Relaxed surfaces of YPt5As (P4/mmm)

Miller indices refer to the conventional cell with roughly a = 4.1 Å, c = 7.2 Å. A slab's termination, or an adsorbate's site, needn't be the most stable one. Unless it was free, the lattice is the bulk crystal's, which may come from another functional.

A (001) slab with C added as an adsorbate (4 As, 1 C, 20 Pt and 4 Y atoms), relaxed in r2SCAN with the first 23 atoms held:
29
Lattice="5.7649 0 0 0 5.7649 0 0 0 29.632" pbc="T T F"
As 2.882 0 6.663
Pt 1.385 1.498 7.887
Pt 4.38 1.498 7.887
Pt 1.385 4.267 7.887
Pt 4.38 4.267 7.887
Y 0 0 9.923
Y 2.882 2.882 9.923
Pt 2.882 0 10.004
Pt 0 2.882 9.965
Pt 1.446 1.436 12.058
Pt 4.319 1.436 12.058
Pt 1.446 4.328 12.058
Pt 4.319 4.328 12.058
As 0 2.882 13.534
As 2.882 0 13.598
Pt 1.436 1.446 15.074
Pt 4.328 1.446 15.074
Pt 1.436 4.319 15.074
Pt 4.328 4.319 15.074
Pt 0 2.882 17.128
Y 0 0 17.208
Pt 2.882 0 17.167
Y 2.882 2.882 17.208
C 2.883 0 19.304
Pt 1.427 1.457 19.334
Pt 4.34 1.456 19.333
Pt 1.427 4.308 19.334
Pt 4.34 4.309 19.333
As 0 2.882 20.823

A (001) slab (4 As, 20 Pt and 4 Y atoms), relaxed in r2SCAN with the first 23 atoms held:
28
Lattice="5.7649 0 0 0 5.7649 0 0 0 29.632" pbc="T T F"
As 2.882 0 6.663
Pt 1.385 1.498 7.887
Pt 4.38 1.498 7.887
Pt 1.385 4.267 7.887
Pt 4.38 4.267 7.887
Y 0 0 9.923
Y 2.882 2.882 9.923
Pt 2.882 0 10.004
Pt 0 2.882 9.965
Pt 1.446 1.436 12.058
Pt 4.319 1.436 12.058
Pt 1.446 4.328 12.058
Pt 4.319 4.328 12.058
As 0 2.882 13.534
As 2.882 0 13.598
Pt 1.436 1.446 15.074
Pt 4.328 1.446 15.074
Pt 1.436 4.319 15.074
Pt 4.328 4.319 15.074
Pt 0 2.882 17.128
Y 0 0 17.208
Pt 2.882 0 17.167
Y 2.882 2.882 17.208
Pt 1.498 1.386 19.237
Pt 4.269 1.385 19.236
Pt 1.498 4.379 19.237
Pt 4.269 4.38 19.236
As 0 2.882 20.461

A (001) slab with CH3 added as an adsorbate (4 As, 1 C, 3 H, 20 Pt and 4 Y atoms), relaxed in r2SCAN with the first 23 atoms held:
32
Lattice="5.7649 0 0 0 5.7649 0 0 0 29.632" pbc="T T F"
As 2.882 0 6.663
Pt 1.385 1.498 7.887
Pt 4.38 1.498 7.887
Pt 1.385 4.267 7.887
Pt 4.38 4.267 7.887
Y 0 0 9.923
Y 2.882 2.882 9.923
Pt 2.882 0 10.004
Pt 0 2.882 9.965
Pt 1.446 1.436 12.058
Pt 4.319 1.436 12.058
Pt 1.446 4.328 12.058
Pt 4.319 4.328 12.058
As 0 2.882 13.534
As 2.882 0 13.598
Pt 1.436 1.446 15.074
Pt 4.328 1.446 15.074
Pt 1.436 4.319 15.074
Pt 4.328 4.319 15.074
Pt 0 2.882 17.128
Y 0 0 17.208
Pt 2.882 0 17.167
Y 2.882 2.882 17.208
Pt 1.505 1.375 19.257
Pt 4.255 1.375 19.255
Pt 1.505 4.389 19.257
Pt 4.255 4.39 19.255
As 5.761 2.882 20.402
C 0.003 2.882 22.367
H 5.254 1.987 22.71
H 1.039 2.882 22.695
H 5.254 3.777 22.71

A (001) slab with CH3 added as an adsorbate (4 As, 1 C, 3 H, 20 Pt and 4 Y atoms), relaxed in r2SCAN with the first 23 atoms held:
32
Lattice="5.7649 0 0 0 5.7649 0 0 0 29.632" pbc="T T F"
As 2.882 0 6.663
Pt 1.385 1.498 7.887
Pt 4.38 1.498 7.887
Pt 1.385 4.267 7.887
Pt 4.38 4.267 7.887
Y 0 0 9.923
Y 2.882 2.882 9.923
Pt 2.882 0 10.004
Pt 0 2.882 9.965
Pt 1.446 1.436 12.058
Pt 4.319 1.436 12.058
Pt 1.446 4.328 12.058
Pt 4.319 4.328 12.058
As 0 2.882 13.534
As 2.882 0 13.598
Pt 1.436 1.446 15.074
Pt 4.328 1.446 15.074
Pt 1.436 4.319 15.074
Pt 4.328 4.319 15.074
Pt 0 2.882 17.128
Y 0 0 17.208
Pt 2.882 0 17.167
Y 2.882 2.882 17.208
Pt 1.444 1.387 19.212
Pt 4.234 1.351 19.211
Pt 4.269 4.327 19.213
Pt 1.465 4.348 19.395
As 5.672 2.79 20.514
C 2.038 4.928 21.34
H 2.793 5.71 21.335
H 2.426 4.036 21.83
H 1.137 5.279 21.842

A (001) slab (4 As, 20 Pt and 4 Y atoms), relaxed in RPBE:
28
Lattice="5.8458 0 0 0 5.8458 0 0 0 29.8432" pbc="T T F"
As 2.923 0 7.927
Pt 1.405 1.518 9.168
Pt 4.441 1.518 9.168
Pt 1.405 4.328 9.168
Pt 4.441 4.328 9.168
Y 0 0 11.232
Y 2.923 2.923 11.232
Pt 2.923 0 11.31
Pt 0 2.923 11.272
Pt 1.467 1.456 13.39
Pt 4.379 1.456 13.39
Pt 1.467 4.39 13.39
Pt 4.379 4.39 13.39
As 0 2.923 14.888
As 2.923 0 14.955
Pt 1.456 1.467 16.453
Pt 4.39 1.467 16.453
Pt 1.456 4.379 16.453
Pt 4.39 4.379 16.453
Pt 0 2.923 18.534
Y 0 0 18.611
Pt 2.923 0 18.571
Y 2.923 2.923 18.611
Pt 1.518 1.405 20.675
Pt 4.328 1.405 20.675
Pt 1.518 4.441 20.675
Pt 4.328 4.441 20.675
As 0 2.923 21.916

A (001) slab with H added as an adsorbate (8 As, 1 H, 40 Pt and 8 Y atoms), relaxed in RPBE with the first 30 atoms held:
57
Lattice="5.8458 5.8458 0 -5.8458 5.8458 0 0 0 29.8432" pbc="T T F"
As -2.923 5.846 6.677
As 2.923 5.846 6.677
Pt -1.405 1.518 7.918
Pt 1.405 1.518 7.918
Pt -1.405 4.328 7.918
Pt 1.405 4.328 7.918
Pt -1.405 7.364 7.918
Pt 1.405 7.364 7.918
Pt -1.405 10.174 7.918
Pt 1.405 10.174 7.918
Y 0 0 9.982
Y -2.923 2.923 9.982
Pt 0 2.923 10.022
Y 2.923 2.923 9.982
Y 0 5.846 9.982
Pt 0 8.769 10.022
Pt -2.923 5.846 10.06
Pt 2.923 5.846 10.06
Pt -4.379 4.39 12.14
Pt -1.467 4.39 12.14
Pt 1.467 4.39 12.14
Pt 4.379 4.39 12.14
Pt -4.379 7.302 12.14
Pt -1.467 7.302 12.14
Pt 1.467 7.302 12.14
Pt 4.379 7.302 12.14
As 0 2.923 13.638
As 0 8.769 13.638
As -2.923 5.846 13.705
As 2.923 5.846 13.705
Pt -1.462 1.465 15.21
Pt 1.447 1.465 15.206
Pt -1.463 4.378 15.202
Pt 1.451 4.38 15.197
Pt -1.463 7.314 15.202
Pt 1.451 7.312 15.197
Pt -1.462 10.227 15.21
Pt 1.447 10.227 15.206
Pt -0.031 2.92 17.281
Pt -2.928 5.846 17.327
Pt 2.924 5.846 17.312
Pt -0.031 8.772 17.281
Y 2.899 2.919 17.352
Y -0.003 5.846 17.353
Y 5.844 5.846 17.375
Y 2.899 8.773 17.352
Pt -4.325 4.43 19.429
Pt -1.507 4.425 19.41
Pt 1.524 4.437 19.41
Pt -4.325 7.262 19.429
Pt -1.507 7.267 19.41
Pt 1.524 7.254 19.41
Pt 4.368 4.398 19.47
Pt 4.368 7.294 19.47
H 3.968 5.846 20.357
As 0.039 2.966 20.708
As 0.039 8.726 20.708

A (001) slab with H added as an adsorbate (8 As, 1 H, 40 Pt and 8 Y atoms), relaxed in RPBE with the first 30 atoms held:
57
Lattice="5.8458 5.8458 0 -5.8458 5.8458 0 0 0 29.8432" pbc="T T F"
As -2.923 5.846 6.677
As 2.923 5.846 6.677
Pt -1.405 1.518 7.918
Pt 1.405 1.518 7.918
Pt -1.405 4.328 7.918
Pt 1.405 4.328 7.918
Pt -1.405 7.364 7.918
Pt 1.405 7.364 7.918
Pt -1.405 10.174 7.918
Pt 1.405 10.174 7.918
Y 0 0 9.982
Y -2.923 2.923 9.982
Pt 0 2.923 10.022
Y 2.923 2.923 9.982
Y 0 5.846 9.982
Pt 0 8.769 10.022
Pt -2.923 5.846 10.06
Pt 2.923 5.846 10.06
Pt -4.379 4.39 12.14
Pt -1.467 4.39 12.14
Pt 1.467 4.39 12.14
Pt 4.379 4.39 12.14
Pt -4.379 7.302 12.14
Pt -1.467 7.302 12.14
Pt 1.467 7.302 12.14
Pt 4.379 7.302 12.14
As 0 2.923 13.638
As 0 8.769 13.638
As -2.923 5.846 13.705
As 2.923 5.846 13.705
Pt -1.457 1.47 15.203
Pt 1.454 1.469 15.206
Pt -1.458 4.381 15.203
Pt 1.453 4.379 15.203
Pt -1.459 7.315 15.205
Pt 1.455 7.314 15.198
Pt -1.458 10.226 15.208
Pt 1.454 10.228 15.205
Pt -0.007 2.929 17.289
Pt -2.925 5.848 17.327
Pt 2.919 5.85 17.286
Pt -0.012 8.781 17.281
Y 0.003 0.011 17.362
Y -2.928 2.928 17.356
Y 2.912 2.92 17.362
Y -0.005 5.851 17.356
Pt -4.336 4.429 19.42
Pt -1.51 4.433 19.415
Pt 1.518 4.449 19.448
Pt 4.354 4.415 19.447
Pt -4.329 7.252 19.431
Pt -1.506 7.259 19.42
Pt 1.499 7.269 19.413
Pt 4.32 7.251 19.448
H 3.245 5.524 20.111
As -0.001 2.924 20.675
As 0.02 8.749 20.71

A (001) slab with H added as an adsorbate (8 As, 1 H, 40 Pt and 8 Y atoms), relaxed in RPBE with the first 30 atoms held:
57
Lattice="5.8458 5.8458 0 -5.8458 5.8458 0 0 0 29.8432" pbc="T T F"
As -2.923 5.846 6.677
As 2.923 5.846 6.677
Pt -1.405 1.518 7.918
Pt 1.405 1.518 7.918
Pt -1.405 4.328 7.918
Pt 1.405 4.328 7.918
Pt -1.405 7.364 7.918
Pt 1.405 7.364 7.918
Pt -1.405 10.174 7.918
Pt 1.405 10.174 7.918
Y 0 0 9.982
Y -2.923 2.923 9.982
Pt 0 2.923 10.022
Y 2.923 2.923 9.982
Y 0 5.846 9.982
Pt 0 8.769 10.022
Pt -2.923 5.846 10.06
Pt 2.923 5.846 10.06
Pt -4.379 4.39 12.14
Pt -1.467 4.39 12.14
Pt 1.467 4.39 12.14
Pt 4.379 4.39 12.14
Pt -4.379 7.302 12.14
Pt -1.467 7.302 12.14
Pt 1.467 7.302 12.14
Pt 4.379 7.302 12.14
As 0 2.923 13.638
As 0 8.769 13.638
As -2.923 5.846 13.705
As 2.923 5.846 13.705
Pt -1.457 1.466 15.206
Pt 1.454 1.469 15.203
Pt -1.454 4.377 15.203
Pt 1.457 4.38 15.206
Pt -1.454 7.315 15.203
Pt 1.457 7.312 15.206
Pt -1.457 10.226 15.206
Pt 1.454 10.223 15.203
Pt 0 2.923 17.289
Pt -2.923 5.846 17.267
Pt 2.923 5.846 17.33
Pt 0 8.769 17.289
Y 2.923 2.929 17.359
Y 0.006 5.846 17.359
Y 5.84 5.846 17.359
Y 2.923 8.763 17.359
Pt -4.329 4.44 19.442
Pt -1.517 4.44 19.442
Pt 1.509 4.432 19.421
Pt 4.337 4.432 19.421
Pt -4.329 7.252 19.442
Pt -1.517 7.252 19.442
Pt 1.509 7.26 19.421
Pt 4.337 7.26 19.421
H -2.923 5.846 19.902
As 0 2.923 20.692
As 0 8.769 20.692

A (001) slab with O added as an adsorbate (8 As, 1 O, 40 Pt and 8 Y atoms), relaxed in RPBE with the first 30 atoms held:
57
Lattice="5.8458 5.8458 0 -5.8458 5.8458 0 0 0 29.8432" pbc="T T F"
As -2.923 5.846 6.677
As 2.923 5.846 6.677
Pt -1.405 1.518 7.918
Pt 1.405 1.518 7.918
Pt -1.405 4.328 7.918
Pt 1.405 4.328 7.918
Pt -1.405 7.364 7.918
Pt 1.405 7.364 7.918
Pt -1.405 10.174 7.918
Pt 1.405 10.174 7.918
Y 0 0 9.982
Y -2.923 2.923 9.982
Pt 0 2.923 10.022
Y 2.923 2.923 9.982
Y 0 5.846 9.982
Pt 0 8.769 10.022
Pt -2.923 5.846 10.06
Pt 2.923 5.846 10.06
Pt -4.379 4.39 12.14
Pt -1.467 4.39 12.14
Pt 1.467 4.39 12.14
Pt 4.379 4.39 12.14
Pt -4.379 7.302 12.14
Pt -1.467 7.302 12.14
Pt 1.467 7.302 12.14
Pt 4.379 7.302 12.14
As 0 2.923 13.638
As 0 8.769 13.638
As -2.923 5.846 13.705
As 2.923 5.846 13.705
Pt -1.456 1.466 15.205
Pt 1.456 1.466 15.205
Pt -1.456 4.379 15.205
Pt 1.456 4.379 15.205
Pt -1.456 7.312 15.201
Pt 1.456 7.312 15.201
Pt -1.456 10.225 15.201
Pt 1.456 10.225 15.201
Pt 0 2.923 17.281
Pt -2.923 5.846 17.323
Pt 2.923 5.846 17.323
Pt 0 8.769 17.28
Y 0 5.851 17.359
Y -2.918 8.769 17.359
Y 2.918 8.769 17.359
Y 0 11.687 17.359
Pt -4.327 4.441 19.421
Pt -1.517 4.44 19.415
Pt 1.517 4.44 19.415
Pt 4.327 4.441 19.421
Pt -4.329 7.252 19.415
Pt -1.519 7.25 19.421
Pt 1.519 7.25 19.421
Pt 4.329 7.252 19.415
As 0 2.923 20.667
As 0 8.769 20.662
O 0 2.923 22.329

A (001) slab with O added as an adsorbate (8 As, 1 O, 40 Pt and 8 Y atoms), relaxed in RPBE with the first 30 atoms held:
57
Lattice="5.8458 5.8458 0 -5.8458 5.8458 0 0 0 29.8432" pbc="T T F"
As -2.923 5.846 6.677
As 2.923 5.846 6.677
Pt -1.405 1.518 7.918
Pt 1.405 1.518 7.918
Pt -1.405 4.328 7.918
Pt 1.405 4.328 7.918
Pt -1.405 7.364 7.918
Pt 1.405 7.364 7.918
Pt -1.405 10.174 7.918
Pt 1.405 10.174 7.918
Y 0 0 9.982
Y -2.923 2.923 9.982
Pt 0 2.923 10.022
Y 2.923 2.923 9.982
Y 0 5.846 9.982
Pt 0 8.769 10.022
Pt -2.923 5.846 10.06
Pt 2.923 5.846 10.06
Pt -4.379 4.39 12.14
Pt -1.467 4.39 12.14
Pt 1.467 4.39 12.14
Pt 4.379 4.39 12.14
Pt -4.379 7.302 12.14
Pt -1.467 7.302 12.14
Pt 1.467 7.302 12.14
Pt 4.379 7.302 12.14
As 0 2.923 13.638
As 0 8.769 13.638
As -2.923 5.846 13.705
As 2.923 5.846 13.705
Pt -1.465 1.468 15.212
Pt 1.441 1.462 15.21
Pt -1.475 4.374 15.202
Pt 1.441 4.372 15.2
Pt -1.475 7.317 15.202
Pt 1.441 7.32 15.2
Pt -1.465 10.224 15.212
Pt 1.441 10.23 15.21
Pt -0.061 2.892 17.322
Pt -2.941 5.846 17.33
Y -0.03 5.846 17.334
Pt 2.904 5.846 17.279
Pt -0.061 8.799 17.322
Y -0.001 0 17.358
Y 2.893 2.916 17.352
Y 2.893 8.776 17.352
Pt -4.319 4.425 19.423
Pt -1.503 4.439 19.427
Pt 1.472 4.432 19.368
Pt -4.319 7.266 19.423
Pt -1.503 7.252 19.427
Pt 1.472 7.26 19.368
Pt 4.356 4.39 19.481
Pt 4.356 7.302 19.481
As 0.051 2.971 20.723
O 3.61 5.846 20.655
As 0.051 8.721 20.723
